Relaxed structures: Im-3m Li(100) on P213 RuSi(100)

2 cells of Li(100) on 1 of RuSi(100), with [011] along [010]; the film is strained by −4.3% and −4.3% in the plane and +9.1% along its normal. The learned potential PET-MAD placed the film on the substrate, for up to three pairs of terminations. DFT then relaxed up to 6 Å on each side of the interface, with the rest of the substrate held and the rest of the film rigid, and the same atoms of each slab alone.

The interface (Li14Ru20Si20), relaxed in r2SCAN+rVV10:
54
Lattice="4.7012 0 0 0 4.7012 0 0 0 48" pbc="T T F"
Ru 0.489 2.013 7.074
Si 2.884 2.802 7.105
Si 0.423 4.338 7.801
Ru 2.851 0.481 7.956
Si 4.277 1.938 9.295
Ru 1.84 2.915 9.289
Si 1.954 0.434 10.169
Ru 4.151 4.15 10.308
Ru 0.548 1.787 11.527
Si 2.766 2.766 11.68
Si 0.413 4.288 12.5
Ru 2.915 0.565 12.652
Ru 1.786 2.915 13.873
Si 4.288 1.938 14.025
Si 1.938 0.413 14.85
Ru 4.136 4.136 15.002
Ru 0.565 1.786 16.223
Si 2.763 2.763 16.375
Si 0.413 4.288 17.201
Ru 2.915 0.565 17.353
Ru 1.786 2.915 18.574
Si 4.288 1.938 18.726
Si 1.938 0.413 19.551
Ru 4.136 4.136 19.703
Ru 0.565 1.786 20.924
Si 2.763 2.763 21.076
Si 0.413 4.288 21.902
Ru 2.915 0.565 22.054
Ru 1.786 2.915 23.275
Si 4.288 1.938 23.427
Si 1.933 0.411 24.264
Ru 4.147 4.138 24.391
Ru 0.541 1.786 25.609
Si 2.75 2.784 25.736
Ru 2.879 0.576 26.67
Si 0.398 4.283 26.661
Ru 1.848 2.838 27.926
Si 4.335 1.934 28.138
Si 1.77 0.445 28.874
Ru 4.135 4.28 29
Li 3.397 1.783 30.37
Li 1.2 3.098 30.356
Li 0.956 0.786 31.511
Li 3.419 3.95 31.7
Li 3.235 1.367 33.506
Li 0.962 3.361 33.501
Li 0.924 1.183 35.422
Li 3.274 3.534 35.422
Li 3.271 1.187 37.271
Li 0.92 3.537 37.271
Li 0.919 1.191 39.141
Li 3.27 3.542 39.141
Li 3.267 1.194 41.119
Li 0.916 3.545 41.119

The strained slab of Im-3m Li(100) alone (Li14), relaxed in r2SCAN+rVV10:
14
Lattice="4.7012 0 0 0 4.7012 0 0 0 25.6" pbc="T T F"
Li 3.286 1.186 7.117
Li 0.937 3.538 7.12
Li 0.937 1.184 9.029
Li 3.29 3.533 9.029
Li 3.29 1.178 10.909
Li 0.941 3.53 10.909
Li 0.942 1.176 12.788
Li 3.292 3.527 12.788
Li 3.289 1.179 14.636
Li 0.939 3.53 14.636
Li 0.937 1.184 16.506
Li 3.288 3.534 16.506
Li 3.285 1.187 18.484
Li 0.935 3.538 18.484
